Relaxed point defects in HgBe4Te5 (C2)

Each is one defect in a periodic cell, named by the atoms that it adds and removes. Nearby atoms may have rearranged, and its site needn't be the most stable one. Unless it was free, the lattice is the bulk crystal's, which may come from another functional.

One interstitial H atom (Be24HHg6Te30, charge +1), loosely relaxed in r2SCAN:
61
Lattice="6.4681 -8.7396 0.0477 6.4681 8.7396 0.0477 0.0274 0 13.1601" pbc="T T T"
H 7.74 -2.672 0.212
Hg 1.91 1.451 0.679
Hg 8.349 4.406 0.733
Hg 8.853 -0.963 0.866
Te 10.523 -3.002 1.722
Te 4.055 -0.059 1.707
Te 10.481 2.849 1.737
Be 5.859 1.473 2.186
Be 5.889 7.253 2.198
Be 5.859 -4.45 2.254
Te 7.787 -5.719 2.958
Te 7.791 5.955 2.967
Te 7.759 0.197 3.054
Be 3.29 -1.461 3.533
Be 3.257 4.381 3.536
Be 9.766 1.495 3.627
Te 5.229 -2.891 4.067
Te 11.689 0.024 4.108
Te 5.213 2.964 4.06
Be 7.134 -7.277 4.743
Be 7.135 4.398 4.745
Be 7.13 -1.457 4.768
Te 2.606 0.054 5.349
Te 9.068 -2.857 5.399
Te 9.078 2.997 5.428
Be 4.543 1.49 5.945
Be 4.56 -4.337 5.97
Be 11.019 -1.437 5.993
Te 6.464 -5.809 6.601
Te 6.461 0.038 6.607
Te 6.465 5.858 6.601
Be 8.378 -4.357 7.245
Be 1.916 -1.433 7.204
Be 8.381 1.489 7.264
Te 3.865 -2.852 7.814
Te 10.316 0.038 7.848
Te 3.86 2.97 7.801
Be 5.797 -7.302 8.444
Be 5.801 -1.444 8.462
Be 5.796 4.39 8.458
Te 7.71 -2.899 9.135
Te 1.247 0.02 9.091
Te 7.707 2.954 9.147
Be 3.176 1.46 9.62
Be 9.663 -1.492 9.669
Be 9.644 4.379 9.68
Te 5.123 -5.744 10.212
Te 5.161 0.144 10.221
Te 5.166 5.949 10.246
Be 7.047 -4.477 10.92
Be 7.038 1.469 11.02
Be 7.077 7.254 11.012
Te 2.449 -2.975 11.488
Te 8.885 -0.043 11.47
Te 2.424 2.836 11.468
Hg 4.555 4.37 12.437
Hg 4.507 -1.327 12.463
Hg 11.071 1.47 12.524
Te 6.312 -3.488 13.106
Te 6.482 2.487 13.187
Te 6.491 8.283 13.184

One interstitial H atom (Be24HHg6Te30, charge -1), loosely relaxed in r2SCAN:
61
Lattice="6.4681 -8.7396 0.0477 6.4681 8.7396 0.0477 0.0274 0 13.1601" pbc="T T T"
Te 6.456 2.486 0.057
Hg 1.778 1.345 0.618
Hg 8.368 -1.393 0.727
Hg 8.371 4.429 0.695
Te 10.432 -3.003 1.727
Te 4.027 -0.032 1.703
Te 10.485 2.867 1.713
Be 5.867 -4.412 2.194
Be 5.87 1.444 2.225
Te 7.758 -5.766 2.919
Te 7.786 0.143 2.989
Te 7.854 5.904 3.024
Be 5.609 6.777 3.087
Be 3.315 -1.439 3.538
Be 3.206 4.316 3.48
Be 9.745 1.496 3.576
Te 5.245 -2.882 4.073
Te 11.714 0.172 4.148
Te 5.238 2.957 4.086
H 5.198 6.027 4.207
Be 7.176 -7.229 4.775
Be 7.143 -1.421 4.766
Be 7.249 4.335 4.804
Te 9.027 -2.905 5.377
Be 11.289 -1.899 5.361
Te 2.637 0.074 5.365
Te 9.129 2.937 5.457
Be 4.588 -4.332 5.97
Be 4.585 1.5 5.968
Te 6.497 -5.773 6.642
Te 6.497 0.051 6.64
Te 6.596 5.804 6.659
Be 1.969 -1.404 7.226
Be 8.399 -4.32 7.29
Be 8.446 1.476 7.346
Te 3.905 -2.842 7.833
Te 3.888 2.991 7.823
Te 10.337 0.067 7.899
Be 5.754 -7.252 8.49
Be 5.829 -1.413 8.5
Be 5.823 4.402 8.506
Te 1.265 0.078 9.062
Te 7.74 -2.852 9.174
Te 7.722 2.967 9.194
Be 9.664 -1.384 9.706
Be 3.193 1.494 9.655
Be 9.675 4.389 9.715
Te 5.168 5.995 10.236
Te 5.175 -5.667 10.278
Te 5.162 0.151 10.276
Be 7.087 -4.375 11.034
Be 7.081 7.346 10.967
Be 7.072 1.451 11.055
Te 2.437 -2.925 11.457
Te 2.446 2.868 11.505
Te 8.91 -0.017 11.556
Hg 4.572 -1.435 12.519
Hg 11.158 1.42 12.537
Hg 4.604 4.417 12.458
Te 6.462 8.171 13.126
Te 6.496 -3.347 13.204

One interstitial H atom (Be24HHg6Te30, atomic moments summing to 0.5 μB), loosely relaxed in r2SCAN:
61
Lattice="6.4681 -8.7396 0.0477 6.4681 8.7396 0.0477 0.0274 0 13.1601" pbc="T T T"
Te 6.717 -3.472 0.125
H 8.213 -4.316 0.546
Hg 1.955 1.424 0.691
Hg 8.351 4.404 0.725
Hg 8.451 -1.267 0.767
Te 4.075 -0.081 1.718
Te 10.491 2.87 1.75
Te 10.509 -2.959 1.754
Be 5.863 1.452 2.218
Be 5.883 7.255 2.214
Be 5.867 -4.439 2.279
Te 7.79 -5.757 3.009
Te 7.778 0.171 3.021
Te 7.792 5.959 2.979
Be 3.293 -1.447 3.549
Be 3.271 4.377 3.535
Be 9.767 1.485 3.601
Te 5.23 -2.888 4.099
Te 11.692 0.029 4.131
Te 5.219 2.959 4.079
Be 7.138 -7.287 4.788
Be 7.136 -1.432 4.765
Be 7.135 4.4 4.755
Te 9.068 -2.852 5.411
Te 2.61 0.045 5.384
Te 9.075 2.985 5.425
Be 4.553 -4.338 5.986
Be 11.016 -1.426 6.012
Be 4.55 1.491 5.96
Te 6.463 -5.801 6.634
Te 6.466 0.038 6.619
Te 6.461 5.86 6.619
Be 1.911 -1.435 7.233
Be 8.379 -4.339 7.265
Be 8.38 1.492 7.274
Te 3.862 -2.856 7.835
Te 3.858 2.975 7.808
Te 10.326 0.056 7.871
Be 5.795 -7.265 8.496
Be 5.798 -1.425 8.484
Be 5.789 4.399 8.482
Te 1.234 0.019 9.112
Te 7.71 -2.882 9.152
Te 7.7 2.953 9.153
Be 3.187 1.441 9.616
Be 9.651 -1.456 9.7
Be 9.635 4.375 9.704
Te 5.147 0.132 10.244
Te 5.14 -5.697 10.274
Te 5.148 5.954 10.273
Be 7.076 -4.432 10.98
Be 7.036 1.448 11.015
Be 7.068 7.249 11.04
Te 2.446 -2.97 11.486
Te 8.897 -0.021 11.507
Te 2.448 2.806 11.453
Hg 4.698 -1.533 12.506
Hg 4.552 4.371 12.502
Hg 11.06 1.469 12.565
Te 6.479 2.472 13.202
Te 6.491 8.291 13.204
